Relaxed structures from a DFT study of Me-amd adsorbed on Al-terminated RuAl(100)

They can include metastable forms and reference structures, such as a clean host or a free molecule. Learned potentials proposed many of the starting structures, and made any amorphous part.

A slab (Al48C4H9N2Ru36), relaxed in rev-vdW-DF2 with the first 48 atoms held:
99
Lattice="10.7907 0 0 -4.1503 9.9606 0 0 0 27.5" pbc="T T F"
Al 0 0 6
Al 4.15 0.83 6
Al 8.3 1.66 6
Al 1.66 2.49 6
Al 5.81 3.32 6
Al -0.83 4.15 6
Al 3.32 4.98 6
Al 7.471 5.81 6
Al 0.83 6.64 6
Al 4.98 7.471 6
Al -1.66 8.3 6
Al 2.49 9.131 6
Ru 2.075 0.415 7.496
Ru 6.225 1.245 7.496
Ru -0.415 2.075 7.496
Ru 3.735 2.905 7.496
Ru 7.886 3.735 7.496
Ru 1.245 4.565 7.496
Ru 5.395 5.395 7.496
Ru -1.245 6.225 7.496
Ru 2.905 7.056 7.496
Ru 7.055 7.886 7.496
Ru 0.415 8.716 7.496
Ru 4.565 9.546 7.496
Al 0 0 8.993
Al 4.15 0.83 8.993
Al 8.3 1.66 8.993
Al 1.66 2.49 8.993
Al 5.81 3.32 8.993
Al -0.83 4.15 8.993
Al 3.32 4.98 8.993
Al 7.471 5.81 8.993
Al 0.83 6.64 8.993
Al 4.98 7.471 8.993
Al -1.66 8.3 8.993
Al 2.49 9.131 8.993
Ru 2.075 0.415 10.489
Ru 6.225 1.245 10.489
Ru -0.415 2.075 10.489
Ru 3.735 2.905 10.489
Ru 7.886 3.735 10.489
Ru 1.245 4.565 10.489
Ru 5.395 5.395 10.489
Ru -1.245 6.225 10.489
Ru 2.905 7.056 10.489
Ru 7.055 7.886 10.489
Ru 0.415 8.716 10.489
Ru 4.565 9.546 10.489
Al 4.152 0.829 11.961
Al 8.3 1.66 11.979
Al 1.659 2.491 11.961
Al 5.818 3.327 11.97
Al -0.836 4.154 11.972
Al 3.323 4.99 11.97
Al 7.478 5.806 11.986
Al 0.83 6.64 11.979
Al 4.973 7.476 11.986
Al -1.663 8.291 11.97
Al 2.496 9.127 11.972
Al 6.633 9.954 11.97
Ru 2.078 0.419 13.516
Ru 6.221 1.251 13.517
Ru -0.411 2.068 13.516
Ru 3.732 2.901 13.516
Ru 1.252 4.563 13.517
Ru 5.407 5.414 13.515
Ru 7.044 7.869 13.512
Ru 0.407 8.717 13.516
Ru 7.883 3.756 13.56
Ru -1.265 6.22 13.562
Ru 2.925 7.061 13.56
Ru 4.567 9.525 13.562
Al 4.152 0.828 14.794
Al 8.301 1.661 14.784
Al 1.658 2.491 14.794
Al 5.801 3.344 14.777
Al -0.819 4.14 14.78
Al 3.345 4.981 14.777
Al 0.831 6.641 14.784
Al -1.685 8.3 14.779
Al 2.476 9.137 14.78
Al -4.141 9.937 14.779
Al 7.424 5.844 14.978
Al 5.029 7.441 14.979
N 7.192 5.972 16.927
N 5.237 7.276 16.927
H -1.688 5.148 17.104
H 3.743 8.726 17.104
C 6.169 6.556 17.572
C 8.22 5.318 17.739
C 4.24 7.977 17.739
H 7.899 4.334 18.126
H 3.454 7.304 18.128
H -2.239 5.942 18.584
H 4.69 8.524 18.583
C 6.06 6.392 19.073
H 6.484 5.436 19.399
H 5.017 6.428 19.402
H 6.604 7.193 19.602

A slab (Al48C4H9N2Ru36), relaxed in rev-vdW-DF2 with the first 48 atoms held:
99
Lattice="10.7907 0 0 -4.1503 9.9606 0 0 0 27.5" pbc="T T F"
Al 0 0 6
Al 4.15 0.83 6
Al 8.3 1.66 6
Al 1.66 2.49 6
Al 5.81 3.32 6
Al -0.83 4.15 6
Al 3.32 4.98 6
Al 7.471 5.81 6
Al 0.83 6.64 6
Al 4.98 7.471 6
Al -1.66 8.3 6
Al 2.49 9.131 6
Ru 2.075 0.415 7.496
Ru 6.225 1.245 7.496
Ru -0.415 2.075 7.496
Ru 3.735 2.905 7.496
Ru 7.886 3.735 7.496
Ru 1.245 4.565 7.496
Ru 5.395 5.395 7.496
Ru -1.245 6.225 7.496
Ru 2.905 7.056 7.496
Ru 7.055 7.886 7.496
Ru 0.415 8.716 7.496
Ru 4.565 9.546 7.496
Al 0 0 8.993
Al 4.15 0.83 8.993
Al 8.3 1.66 8.993
Al 1.66 2.49 8.993
Al 5.81 3.32 8.993
Al -0.83 4.15 8.993
Al 3.32 4.98 8.993
Al 7.471 5.81 8.993
Al 0.83 6.64 8.993
Al 4.98 7.471 8.993
Al -1.66 8.3 8.993
Al 2.49 9.131 8.993
Ru 2.075 0.415 10.489
Ru 6.225 1.245 10.489
Ru -0.415 2.075 10.489
Ru 3.735 2.905 10.489
Ru 7.886 3.735 10.489
Ru 1.245 4.565 10.489
Ru 5.395 5.395 10.489
Ru -1.245 6.225 10.489
Ru 2.905 7.056 10.489
Ru 7.055 7.886 10.489
Ru 0.415 8.716 10.489
Ru 4.565 9.546 10.489
Al 0.029 0.004 11.974
Al 4.122 0.813 11.998
Al 8.292 1.685 11.951
Al 1.664 2.475 11.979
Al 5.807 3.301 11.966
Al -0.825 4.143 11.967
Al 3.316 4.987 11.968
Al 7.472 5.83 11.966
Al 0.827 6.655 11.979
Al 4.989 7.447 11.953
Al -1.633 8.318 11.998
Al 2.461 9.126 11.974
Ru 4.565 9.548 13.39
Ru 6.216 1.217 13.547
Ru -0.409 2.053 13.539
Ru 3.728 2.907 13.528
Ru 7.881 3.759 13.506
Ru 1.246 4.564 13.522
Ru 5.399 5.374 13.508
Ru -1.238 6.223 13.526
Ru 2.901 7.079 13.543
Ru 2.015 0.4 13.622
Ru 7.063 7.914 13.551
Ru 0.475 8.73 13.62
Al 8.293 1.675 14.714
Al 4.987 7.461 14.726
Al 4.127 0.841 14.818
Al 1.649 2.499 14.816
Al 5.818 3.299 14.787
Al -0.833 4.131 14.786
Al 3.323 4.998 14.787
Al 7.463 5.831 14.787
Al 0.84 6.628 14.81
Al -1.635 8.287 14.815
Al 2.73 9.175 14.999
Al 6.402 9.915 14.999
N 3.376 9.333 16.9
N 5.745 9.795 16.9
H 1.423 8.625 17.183
H -2.97 9.854 17.183
C 4.54 9.67 17.507
C 0.267 0.043 17.78
C 2.217 9.101 17.78
H 5.941 0.079 18.181
H 0.319 1.071 18.183
H 2.446 8.426 18.62
H -3.848 9.291 18.619
C 4.491 9.926 19.003
H 7.667 0.355 19.311
H 9.401 0.689 19.31
H 4.669 8.998 19.573
